Relaxed crystal structures

Fe2Hf5O12 (P-1), relaxed in PBE:
{"group": "P-1", "cell": {"a": 6.041, "b": 6.257, "c": 6.256, "alpha": 100.51, "beta": 98.33, "gamma": 98.18}, "sites": [["Hf", "1a", 0, 0, 0], ["Fe", "2i", 0.1264, 0.3219, 0.5879], ["Hf", "2i", 0.605, 0.1512, 0.3317], ["Hf", "2i", 0.2962, 0.6075, 0.1286], ["O", "2i", 0.3225, 0.947, 0.1077], ["O", "2i", 0.0734, 0.3215, 0.932], ["O", "2i", 0.9324, 0.1186, 0.3106], ["O", "2i", 0.46, 0.607, 0.8433], ["O", "2i", 0.7934, 0.4313, 0.5765], ["O", "2i", 0.5798, 0.8224, 0.4059]]}

FeTa3O2 (Cmcm), relaxed in PBE:
{"group": "Cmcm", "cell": {"a": 2.806, "b": 5.001, "c": 21.785}, "sites": [["Fe", "4c", 0, 0.059, 0.25], ["Ta", "4a", 0, 0, 0], ["Ta", "8f", 0, 0.3138, 0.1481], ["O", "8f", 0, 0.3297, 0.5726]]}

FeTa3O2 (Cmcm), no spin, relaxed in PBE:
{"group": "Cmcm", "cell": {"a": 2.839, "b": 4.997, "c": 20.913}, "sites": [["Fe", "4c", -0.5, 0.1892, 0.25], ["Ta", "4a", 0, 0, 0], ["Ta", "8f", 0, -0.0001, 0.1518], ["O", "8f", 0, 0.333, 0.5764]]}
